Relaxed structures: I-4 Ti3Ge(101) on Fm-3m Al(111)

1 cell of Ti3Ge(101) on 8 of Al(111), with [1-1-1] along [2-31]; the film is strained by −1.3% and −4.3% in the plane and +2.1% along its normal. The learned potential PET-MAD placed the film on the substrate, for up to three pairs of terminations. DFT then relaxed up to 6 Å on each side of the interface, with the rest of the substrate held and the rest of the film rigid, and the same atoms of each slab alone.

The interface (48 Al, 12 Ge and 36 Ti atoms), relaxed in r2SCAN+rVV10:
96
Lattice="-1.4063 7.3076 0 -7.0317 -2.4359 0 0 0 40.32" pbc="T T F"
Al -5.627 -1.633 7.125
Al -7.034 0.803 7.125
Al -4.221 0.803 7.125
Al -1.408 0.803 7.125
Al -5.627 3.239 7.125
Al -2.814 3.239 7.125
Al -4.221 5.675 7.125
Al -1.408 5.675 7.125
Al -7.03 -0.816 9.443
Al -4.217 -0.816 9.443
Al -5.624 1.62 9.443
Al -2.811 1.62 9.443
Al -7.03 4.056 9.443
Al -4.217 4.056 9.443
Al -1.405 4.056 9.443
Al -2.811 6.492 9.443
Al -5.625 0 11.74
Al -2.813 0 11.74
Al 0 0 11.74
Al -7.032 2.436 11.74
Al -4.219 2.436 11.74
Al -1.406 2.436 11.74
Al -5.625 4.872 11.74
Al -2.813 4.872 11.74
Al -5.625 -1.624 14.036
Al -7.032 0.812 14.036
Al -4.219 0.812 14.036
Al -1.406 0.812 14.036
Al -5.625 3.248 14.036
Al -2.813 3.248 14.036
Al -4.219 5.684 14.036
Al -1.406 5.684 14.036
Al -2.831 1.682 16.211
Al -7.017 4.009 16.25
Al -7.085 -0.796 16.326
Al -4.159 -0.823 16.306
Al -5.654 1.619 16.308
Al -2.791 6.478 16.267
Al -4.178 4.037 16.35
Al -1.407 4.069 16.515
Al -2.465 0.395 18.417
Al -8.304 4.775 18.418
Al -5.555 -0.148 18.52
Al -5.634 4.781 18.508
Al -4.638 2.322 18.666
Al -2.637 4.105 19.062
Al -7.207 2.702 19.681
Al -0.691 2.123 19.94
Ge -3.677 -0.804 20.3
Ti -2.563 6.579 20.697
Ti -3.075 1.689 20.778
Ti -5.776 -1.99 21.036
Ti -4.653 3.993 21.032
Ti -5.644 0.919 21.111
Ti -1.906 3.955 21.733
Ge -6.786 2.99 22.217
Ti -0.989 1.425 22.562
Ti -3.096 -0.605 22.728
Ti -4.161 2.003 23.225
Ge -5.586 -0.369 23.346
Ge -3.712 4.449 23.672
Ti -1.773 6.196 23.725
Ti -6.228 4.619 24.122
Ti -6.725 1.669 24.449
Ge -2.248 0.778 24.714
Ti -2.033 3.387 25.334
Ti -6.919 -1.192 25.493
Ti -4.522 0.251 25.737
Ti -4.808 2.984 25.904
Ti -3.697 5.759 26.003
Ti -7.948 3.365 26.406
Ge -6.084 5.127 26.675
Ti -6.889 0.986 27.201
Ti -1.99 1.245 27.332
Ti -2.911 3.887 27.917
Ge -4.446 1.646 28.07
Ti -6.397 -1.609 28.428
Ge -2.644 6.329 28.431
Ti -3.772 -0.754 28.658
Ti -5.629 3.718 28.943
Ge -1.116 2.652 29.338
Ti -8.006 2.79 30.035
Ti -5.833 0.804 30.135
Ti -3.392 2.244 30.447
Ti -1.105 0.385 30.718
Ti -3.756 4.952 30.739
Ti -6.778 5.316 30.919
Ge -3.61 -0.165 31.199
Ti -5.877 2.999 31.754
Ti -0.892 3.087 31.957
Ti -1.778 5.783 32.647
Ti -5.165 0.722 33.016
Ge -3.445 3.402 32.955
Ge -6.679 -1.47 33.204
Ti -2.321 0.918 33.166
Ti -5.219 5.566 33.244

The strained slab of I-4 Ti3Ge(101) alone (12 Ge and 36 Ti atoms), relaxed in r2SCAN+rVV10:
48
Lattice="-1.4063 7.3076 0 -7.0317 -2.4359 0 0 0 26.88" pbc="T T F"
Ge -3.639 -0.837 6.79
Ti -2.791 1.593 7.504
Ti -2.501 6.245 7.695
Ti -5.471 0.797 7.847
Ti -5.599 -1.918 8.089
Ti -4.501 4.135 8.064
Ge -6.789 2.927 8.758
Ti -1.776 3.705 9.019
Ti -0.933 1.216 9.314
Ti -3.125 -0.644 9.42
Ti -4.083 1.975 9.938
Ge -5.572 -0.323 10.153
Ti -1.764 6.069 10.475
Ge -3.765 4.41 10.588
Ti -6.259 4.569 10.845
Ti -6.704 1.698 11.229
Ge -2.245 0.718 11.493
Ti -2.019 3.331 12.13
Ti -6.917 -1.216 12.264
Ti -4.51 0.233 12.533
Ti -4.811 2.958 12.697
Ti -3.7 5.733 12.796
Ti -7.951 3.339 13.199
Ge -6.087 5.101 13.468
Ti -6.892 0.96 13.994
Ti -1.993 1.219 14.125
Ti -2.914 3.861 14.711
Ge -4.449 1.62 14.863
Ti -6.4 -1.635 15.221
Ge -2.647 6.303 15.224
Ti -3.775 -0.78 15.451
Ti -5.632 3.692 15.736
Ge -1.119 2.626 16.131
Ti -8.009 2.764 16.828
Ti -5.836 0.778 16.928
Ti -3.395 2.218 17.24
Ti -1.108 0.359 17.511
Ti -3.759 4.926 17.532
Ti -6.781 5.29 17.712
Ge -3.613 -0.191 17.992
Ti -5.88 2.973 18.547
Ti -0.895 3.061 18.75
Ti -1.781 5.757 19.44
Ge -3.448 3.376 19.748
Ti -5.168 0.697 19.809
Ge -6.682 -1.496 19.997
Ti -2.324 0.892 19.959
Ti -5.222 5.539 20.037

The interface (48 Al, 12 Ge and 36 Ti atoms), relaxed in r2SCAN+rVV10:
96
Lattice="-1.4063 7.3076 0 -7.0317 -2.4359 0 0 0 40.32" pbc="T T F"
Al -5.627 -1.633 6.843
Al -7.034 0.803 6.843
Al -4.221 0.803 6.843
Al -1.408 0.803 6.843
Al -5.627 3.239 6.843
Al -2.814 3.239 6.843
Al -4.221 5.675 6.843
Al -1.408 5.675 6.843
Al -7.03 -0.816 9.161
Al -4.217 -0.816 9.161
Al -5.624 1.62 9.161
Al -2.811 1.62 9.161
Al -7.03 4.056 9.161
Al -4.217 4.056 9.161
Al -1.405 4.056 9.161
Al -2.811 6.492 9.161
Al -5.625 0 11.457
Al -2.813 0 11.457
Al 0 0 11.457
Al -7.032 2.436 11.457
Al -4.219 2.436 11.457
Al -1.406 2.436 11.457
Al -5.625 4.872 11.457
Al -2.813 4.872 11.457
Al -5.625 -1.624 13.754
Al -7.032 0.812 13.754
Al -4.219 0.812 13.754
Al -1.406 0.812 13.754
Al -5.625 3.248 13.754
Al -2.813 3.248 13.754
Al -4.219 5.684 13.754
Al -1.406 5.684 13.754
Al -2.805 6.457 15.883
Al -4.149 -0.787 15.978
Al -6.962 -0.724 16.001
Al -6.937 4.079 16.01
Al -1.375 4.087 16.027
Al -5.592 1.639 16.132
Al -2.757 1.66 16.131
Al -4.25 3.974 16.86
Al -0.167 0.048 17.973
Al -2.556 -0.832 18.264
Al -6.201 5.39 18.333
Al -2.069 3.49 18.493
Al -4.26 1.544 18.639
Al -6.779 2.728 18.565
Al -6.523 0.063 19.249
Ti -4.318 4.113 19.905
Al -1.69 1.061 19.956
Ti -2.053 5.903 20.114
Ti -3.988 -0.605 20.589
Ge -6.74 4.409 20.804
Ti -1.621 3.467 21.206
Ge -3.703 1.897 21.26
Ti -6.186 1.933 21.39
Ti -6.574 -0.924 21.889
Ge -3.536 5.417 22.084
Ti -1.916 0.699 22.733
Ti -1.157 5.928 22.862
Ti -5.767 4.955 23.196
Ti -4.671 0.361 23.299
Ti -3.578 3.193 23.47
Ti -0.798 3.153 23.849
Ge -5.976 2.483 24.059
Ti -6.769 -1.669 24.616
Ti -3.278 5.926 24.73
Ti -2.824 1.255 25.326
Ge -4.338 -0.983 25.489
Ge -2.539 3.707 25.828
Ti -7.676 3.074 25.887
Ti -5.081 3.935 26.151
Ti -5.487 1.106 26.391
Ge -0.995 0.05 26.773
Ti -0.794 2.662 27.403
Ti -5.685 -1.873 27.599
Ti -3.28 -0.407 27.832
Ti -3.569 2.313 27.984
Ti -2.458 5.088 28.083
Ti -6.66 2.668 28.455
Ge -4.861 4.474 28.715
Ti -5.733 0.285 29.331
Ti -0.776 0.56 29.433
Ti -1.65 3.149 30.005
Ge -3.295 0.86 30.119
Ge -1.327 5.645 30.394
Ti -6.497 5.046 30.604
Ti -3.854 5.855 30.827
Ti -4.247 3.092 30.881
Ge -6.966 -0.428 31.638
Ti -6.537 2.172 31.79
Ti -4.505 -0.167 32.356
Ti -2.314 1.423 32.359
Ti -2.226 4.324 32.581
Ti -8.291 4.455 32.608
Ti -5.2 4.417 32.919
Ge -3.654 6.415 33.515

The strained slab of I-4 Ti3Ge(101) alone (12 Ge and 36 Ti atoms), relaxed in r2SCAN+rVV10:
48
Lattice="-1.4063 7.3076 0 -7.0317 -2.4359 0 0 0 26.88" pbc="T T F"
Ti -1.375 -0.118 6.842
Ti -4.458 4.055 6.914
Ti -4.299 -0.784 7.128
Ge -7.083 4.157 7.135
Ge -3.421 1.703 7.296
Ti -1.625 3.643 7.692
Ti -5.978 1.943 8.11
Ti -6.6 -0.934 8.457
Ge -3.72 5.702 8.682
Ti -1.853 0.929 9.346
Ti -1.271 5.938 9.395
Ti -3.549 3.243 9.644
Ti -5.906 4.775 9.625
Ti -4.549 0.282 9.726
Ti -0.805 3.267 10.314
Ge -5.826 2.409 10.648
Ti -6.782 -1.65 11.161
Ti -3.312 5.926 11.271
Ti -2.907 1.261 11.81
Ge -4.363 -1.016 11.966
Ge -2.559 3.692 12.326
Ti -7.696 3.059 12.385
Ti -5.101 3.92 12.649
Ti -5.506 1.091 12.89
Ge -1.015 0.035 13.272
Ti -0.814 2.647 13.901
Ti -5.705 -1.889 14.097
Ti -3.3 -0.423 14.33
Ti -3.588 2.298 14.482
Ti -2.478 5.073 14.581
Ti -6.68 2.652 14.953
Ge -4.881 4.459 15.213
Ti -5.752 0.27 15.83
Ti -0.796 0.545 15.931
Ti -1.67 3.134 16.504
Ge -3.314 0.845 16.617
Ge -1.346 5.63 16.892
Ti -6.517 5.031 17.102
Ti -3.874 5.84 17.326
Ti -4.266 3.076 17.38
Ge -6.986 -0.443 18.136
Ti -6.557 2.157 18.289
Ti -4.525 -0.182 18.855
Ti -2.334 1.408 18.857
Ti -2.246 4.309 19.079
Ti -8.31 4.44 19.106
Ti -5.22 4.401 19.418
Ge -3.674 6.4 20.014

The interface (48 Al, 12 Ge and 36 Ti atoms), relaxed in r2SCAN+rVV10:
96
Lattice="-1.4063 7.3076 0 -7.0317 -2.4359 0 0 0 40.32" pbc="T T F"
Al -5.627 -1.633 6.909
Al -7.034 0.803 6.909
Al -4.221 0.803 6.909
Al -1.408 0.803 6.909
Al -5.627 3.239 6.909
Al -2.814 3.239 6.909
Al -4.221 5.675 6.909
Al -1.408 5.675 6.909
Al -7.03 -0.816 9.228
Al -4.217 -0.816 9.228
Al -5.624 1.62 9.228
Al -2.811 1.62 9.228
Al -7.03 4.056 9.228
Al -4.217 4.056 9.228
Al -1.405 4.056 9.228
Al -2.811 6.492 9.228
Al -5.625 0 11.524
Al -2.813 0 11.524
Al 0 0 11.524
Al -7.032 2.436 11.524
Al -4.219 2.436 11.524
Al -1.406 2.436 11.524
Al -5.625 4.872 11.524
Al -2.813 4.872 11.524
Al -5.625 -1.624 13.821
Al -7.032 0.812 13.821
Al -4.219 0.812 13.821
Al -1.406 0.812 13.821
Al -5.625 3.248 13.821
Al -2.813 3.248 13.821
Al -4.219 5.684 13.821
Al -1.406 5.684 13.821
Al -7.028 -0.828 15.978
Al -4.199 4.082 15.998
Al -1.41 4.09 16.001
Al -2.829 6.477 16.048
Al -4.235 -0.858 16.101
Al -5.629 1.647 16.175
Al -7.016 4.05 16.324
Al -2.815 1.526 16.544
Al -0.935 2.804 18.171
Al -0.421 0.155 18.292
Al -4.259 3.002 18.29
Al -4.064 5.959 18.449
Al -4.963 0.208 18.488
Al -6.353 4.818 19.03
Al -6.613 2.215 19.538
Ti -2.697 1.397 19.747
Al -2.153 4.395 19.938
Ti -6.915 -0.653 20.426
Ge -2.704 6.833 20.694
Ti -4.626 3.515 20.928
Ge -4.963 0.947 21.052
Ti -3.733 -1.213 21.208
Ti -7.344 4.273 21.616
Ge -1.969 2.801 21.874
Ti -6.876 1.861 22.507
Ti -2.78 5.111 22.683
Ti -1.292 0.63 23.016
Ti -5.824 -0.702 23.09
Ti -3.891 1.7 23.247
Ti -5.332 4.062 23.597
Ge -3.344 -0.751 23.863
Ti -7.92 3.766 24.384
Ti -1.68 3.301 24.518
Ti -5.964 1.358 25.098
Ge -7.142 -1.086 25.275
Ge -3.981 2.833 25.613
Ti -3.367 5.375 25.672
Ti -2.513 0.746 25.936
Ti -4.76 -1.02 26.176
Ge -7.92 2.342 26.558
Ti -5.758 3.821 27.188
Ti -1.615 7.061 27.384
Ti -7.174 0.134 27.617
Ti -4.673 1.244 27.769
Ti -2.825 3.594 27.868
Ti -4.203 6.014 28.264
Ge -2.172 1.187 28.509
Ti -5.347 -1.606 29.087
Ti -7.605 2.783 29.207
Ti -4.901 3.331 29.776
Ge -6.046 0.81 29.884
Ge -2.903 4.785 30.251
Ti -0.821 0.007 30.357
Ti -1.418 2.705 30.576
Ti -3.66 0.906 30.736
Ge -6.814 4.282 31.335
Ti -4.663 5.767 31.82
Ti -6.142 -0.718 32.08
Ti -6.102 2.005 32.124
Ti -3.499 3.125 32.438
Ti -1.811 5.455 32.448
Ti -1.797 0.8 32.659
Ge -0.978 3.159 33.343
Ti -4.241 0.549 33.443

The strained slab of I-4 Ti3Ge(101) alone (12 Ge and 36 Ti atoms), relaxed in r2SCAN+rVV10:
48
Lattice="-1.4063 7.3076 0 -7.0317 -2.4359 0 0 0 26.88" pbc="T T F"
Ti -2.82 1.214 6.907
Ti -6.994 -0.967 7.111
Ge -2.736 6.473 7.117
Ge -5.311 1.069 7.347
Ti -4.487 3.591 7.672
Ti -3.803 -1.024 8.037
Ti -7.402 4.367 8.371
Ge -1.772 2.879 8.458
Ti -6.825 2.032 9.223
Ti -2.813 5.112 9.372
Ti -1.419 0.523 9.551
Ti -3.918 1.769 9.614
Ti -5.987 -0.571 9.662
Ti -5.323 4.119 10.248
Ge -3.501 -0.647 10.569
Ti -1.706 3.307 11.12
Ti -7.975 3.817 11.061
Ti -5.976 1.345 11.729
Ge -7.208 -1.063 11.89
Ge -4.031 2.842 12.243
Ti -3.417 5.385 12.303
Ti -2.563 0.755 12.567
Ti -4.81 -1.011 12.807
Ge -0.938 4.787 13.189
Ti -5.808 3.831 13.818
Ti -1.665 7.07 14.014
Ti -7.224 0.143 14.247
Ti -4.723 1.253 14.399
Ti -2.875 3.603 14.499
Ti -4.253 6.023 14.895
Ge -2.222 1.196 15.14
Ti -5.397 -1.597 15.718
Ti -7.655 2.792 15.837
Ti -4.951 3.34 16.406
Ge -6.096 0.82 16.515
Ge -2.953 4.795 16.882
Ti -0.871 0.016 16.987
Ti -1.468 2.714 17.207
Ti -3.71 0.915 17.367
Ge -6.865 4.292 17.965
Ti -4.713 5.776 18.451
Ti -6.192 -0.709 18.71
Ti -6.152 2.014 18.755
Ti -3.549 3.134 19.068
Ti -1.861 5.464 19.078
Ti -1.847 0.809 19.289
Ge -1.028 3.168 19.974
Ti -4.291 0.558 20.073
